Relaxed structures: I4/mmm RbAgO(110) on P42/mnm SnO2(101)

2 cells of RbAgO(110) on 3 of SnO2(101), with [001] along [10-1]; the film is strained by +1.1% and −0.2% in the plane and −0.3% along its normal. The learned potential PET-MAD placed the film on the substrate, for up to three pairs of terminations. DFT then relaxed up to 6 Å on each side of the interface, with the rest of the substrate held and the rest of the film rigid, and the same atoms of each slab alone.

The interface (24 Ag, 108 O, 24 Rb and 42 Sn atoms), relaxed in r2SCAN+rVV10:
198
Lattice="0 5.7317 0 -14.2559 0 0 0 0 51.2" pbc="T T F"
O -13.379 0.989 6.846
O -8.627 0.989 6.846
O -3.876 0.989 6.846
O -12.761 3.851 6.844
O -8.009 3.851 6.844
O -3.257 3.851 6.844
Sn -12.061 2.227 7.718
Sn -7.309 2.227 7.718
Sn -2.557 2.227 7.718
Sn -14.074 5.092 7.718
Sn -9.322 5.092 7.718
Sn -4.57 5.092 7.718
O -10.97 0.513 8.416
O -6.218 0.513 8.416
O -1.466 0.513 8.416
O -10.415 3.379 8.418
O -5.663 3.379 8.418
O -0.911 3.379 8.418
O -12.801 2.027 9.599
O -8.049 2.027 9.599
O -3.297 2.027 9.599
O -13.335 4.892 9.6
O -8.584 4.892 9.6
O -3.832 4.892 9.6
Sn -11.848 0.357 10.325
Sn -7.097 0.357 10.325
Sn -2.345 0.357 10.325
Sn -9.536 3.222 10.326
Sn -4.784 3.222 10.326
Sn -0.032 3.222 10.326
O -10.431 1.568 11.146
O -5.679 1.568 11.146
O -0.927 1.568 11.146
O -10.956 4.433 11.144
O -6.204 4.433 11.144
O -1.452 4.433 11.144
O -12.803 0.232 12.173
O -8.052 0.232 12.173
O -3.299 0.232 12.173
O -13.332 3.098 12.173
O -8.58 3.098 12.173
O -3.828 3.098 12.173
Sn -9.504 1.436 12.986
Sn -4.752 1.436 12.986
Sn 0 1.436 12.986
Sn -11.88 4.302 12.986
Sn -7.128 4.302 12.986
Sn -2.376 4.302 12.986
O -10.956 2.64 13.798
O -6.204 2.64 13.798
O -1.452 2.64 13.798
O -10.427 5.506 13.798
O -5.676 5.506 13.798
O -0.923 5.506 13.798
O -13.332 1.306 14.83
O -8.58 1.306 14.83
O -3.828 1.306 14.83
O -12.803 4.172 14.83
O -8.052 4.172 14.83
O -3.299 4.172 14.83
Sn -11.88 2.51 15.643
Sn -7.128 2.51 15.643
Sn -2.376 2.51 15.643
Sn -9.504 5.376 15.643
Sn -4.752 5.376 15.643
Sn 0 5.376 15.643
O -10.956 0.848 16.455
O -6.204 0.848 16.455
O -1.452 0.848 16.455
O -10.427 3.714 16.455
O -5.676 3.714 16.455
O -0.923 3.714 16.455
O -12.803 2.38 17.487
O -8.052 2.38 17.487
O -3.299 2.38 17.487
O -13.332 5.246 17.487
O -8.58 5.246 17.487
O -3.828 5.246 17.487
Sn -11.88 0.718 18.299
Sn -7.128 0.718 18.299
Sn -2.376 0.718 18.299
Sn -9.504 3.584 18.299
Sn -4.752 3.584 18.299
Sn 0 3.584 18.299
O -10.427 1.922 19.112
O -5.676 1.922 19.112
O -0.923 1.922 19.112
O -10.956 4.788 19.112
O -6.204 4.788 19.112
O -1.452 4.788 19.112
O -8.071 0.54 20.148
O -12.797 0.633 20.143
O -8.561 3.405 20.148
O -3.834 3.499 20.143
O -3.281 0.602 20.155
O -13.351 3.468 20.155
Sn -4.723 1.851 20.932
Sn -11.909 4.716 20.932
Sn -9.462 1.742 20.967
Sn -0.036 1.794 20.968
Sn -7.17 4.608 20.967
Sn -2.34 4.66 20.968
O -5.718 0.159 21.579
O -10.914 3.024 21.579
O -0.869 0.09 21.738
O -1.507 2.956 21.738
O -10.423 0.142 21.809
O -6.208 3.009 21.81
O -13.347 1.642 22.825
O -3.805 1.614 22.78
O -12.825 4.48 22.781
O -3.285 4.507 22.825
O -8.607 1.683 22.957
O -8.025 4.549 22.957
Sn -11.761 2.775 23.335
Sn -4.87 5.642 23.335
Sn -2.334 2.763 23.66
Sn -0.041 5.629 23.66
Sn -7.046 2.837 23.753
Sn -9.586 5.701 23.753
O -6.003 1.195 24.336
O -10.627 4.058 24.338
O -1.371 1.185 24.359
O -11.079 1.27 24.385
O -5.554 4.139 24.386
O -1.005 4.051 24.358
O -2.994 2.744 25.744
O -13.638 5.61 25.746
O -7.395 2.858 25.857
O -9.235 5.724 25.856
Ag -5.069 2.604 26.049
Ag -11.563 5.466 26.049
Rb -13.982 2.627 26.067
Rb -2.649 5.488 26.067
Rb -9.948 2.65 26.403
Rb -6.683 5.526 26.403
Ag -2.828 2.63 27.79
Ag -13.801 5.511 27.792
Ag -7.049 2.675 27.892
Ag -9.58 5.519 27.889
O -2.727 2.566 29.846
O -13.9 5.461 29.848
O -6.836 2.592 29.929
Ag -4.786 2.578 29.872
Ag -11.841 5.441 29.873
O -9.791 5.424 29.926
Rb -14.127 2.608 30.062
Rb -9.629 2.572 30.062
Rb -2.501 5.437 30.062
Rb -6.999 5.474 30.062
Rb -6.997 2.609 32.692
Rb -2.502 2.572 32.691
Rb -9.63 5.438 32.691
Rb -14.125 5.475 32.692
O -13.933 2.622 32.846
Ag -11.878 2.594 32.834
O -9.822 2.559 32.846
O -2.694 5.425 32.846
O -6.805 5.488 32.846
Ag -4.75 5.46 32.834
Ag -13.944 2.621 34.89
Ag -9.817 2.558 34.891
Ag -2.689 5.423 34.891
Ag -6.816 5.487 34.89
O -13.935 2.622 36.934
Ag -11.88 2.595 36.946
O -9.825 2.565 36.935
O -2.697 5.431 36.935
O -6.807 5.488 36.934
Ag -4.752 5.461 36.946
Rb -6.999 2.608 37.09
Rb -2.501 2.572 37.09
Rb -9.629 5.437 37.09
Rb -14.127 5.474 37.09
Rb -14.125 2.609 39.72
Rb -9.63 2.572 39.719
Rb -2.502 5.438 39.719
Rb -6.997 5.475 39.72
O -6.805 2.622 39.874
Ag -4.75 2.594 39.862
O -2.694 2.559 39.874
O -9.822 5.425 39.874
O -13.933 5.488 39.874
Ag -11.878 5.46 39.862
Ag -6.822 2.623 41.919
Ag -2.684 2.578 41.919
Ag -9.812 5.444 41.919
Ag -13.95 5.489 41.919
O -6.813 2.615 43.965
Ag -4.755 2.61 43.99
O -2.697 2.6 43.961
O -13.941 5.48 43.965
Ag -11.883 5.476 43.99
O -9.825 5.466 43.961
Rb -14.221 2.608 44.284
Rb -9.542 2.6 44.276
Rb -7.093 5.474 44.284
Rb -2.414 5.466 44.276

The strained slab of I4/mmm RbAgO(110) alone (24 Ag, 24 O and 24 Rb atoms), relaxed in r2SCAN+rVV10:
72
Lattice="0 5.7317 0 -14.2559 0 0 0 0 32" pbc="T T F"
Rb -14.226 2.613 6.669
Rb -9.538 2.608 6.692
Rb -7.098 5.48 6.668
Rb -2.41 5.473 6.691
O -6.802 2.618 6.925
Ag -4.752 2.613 6.915
O -2.702 2.607 6.925
O -13.93 5.482 6.925
Ag -11.88 5.479 6.915
O -9.83 5.475 6.925
Ag -6.802 2.612 8.972
Ag -2.696 2.586 8.972
Ag -13.929 5.477 8.972
Ag -9.824 5.453 8.972
O -6.798 2.603 11.017
Ag -4.747 2.586 11.036
O -2.695 2.569 11.017
O -9.823 5.435 11.017
O -13.925 5.469 11.018
Ag -11.874 5.452 11.036
Rb -14.121 2.605 11.17
Rb -9.623 2.568 11.17
Rb -2.495 5.434 11.17
Rb -6.993 5.471 11.17
Rb -6.991 2.606 13.8
Rb -2.496 2.569 13.799
Rb -9.624 5.435 13.799
Rb -14.119 5.472 13.8
Ag -11.872 2.591 13.942
Ag -4.744 5.457 13.942
O -13.927 2.619 13.954
O -9.816 2.556 13.954
O -2.688 5.422 13.954
O -6.799 5.485 13.954
Ag -13.938 2.618 15.998
Ag -9.811 2.554 15.999
Ag -2.683 5.42 15.999
Ag -6.81 5.484 15.998
O -13.929 2.619 18.042
O -9.819 2.562 18.043
O -2.691 5.427 18.043
O -6.801 5.484 18.042
Ag -11.874 2.592 18.054
Ag -4.746 5.458 18.054
Rb -6.993 2.605 18.198
Rb -2.495 2.568 18.198
Rb -9.623 5.434 18.198
Rb -14.121 5.471 18.198
Rb -14.119 2.606 20.828
Rb -9.624 2.569 20.827
Rb -2.496 5.435 20.827
Rb -6.991 5.472 20.828
O -6.799 2.619 20.982
Ag -4.744 2.591 20.97
O -2.688 2.556 20.982
O -9.816 5.422 20.982
O -13.927 5.485 20.982
Ag -11.872 5.457 20.97
Ag -6.816 2.62 23.027
Ag -2.678 2.575 23.026
Ag -9.806 5.441 23.026
Ag -13.944 5.486 23.027
O -6.807 2.611 25.072
Ag -4.749 2.607 25.098
O -2.691 2.597 25.069
O -13.935 5.477 25.072
Ag -11.877 5.472 25.098
O -9.819 5.463 25.069
Rb -14.215 2.605 25.391
Rb -9.536 2.597 25.384
Rb -7.087 5.471 25.391
Rb -2.408 5.463 25.384
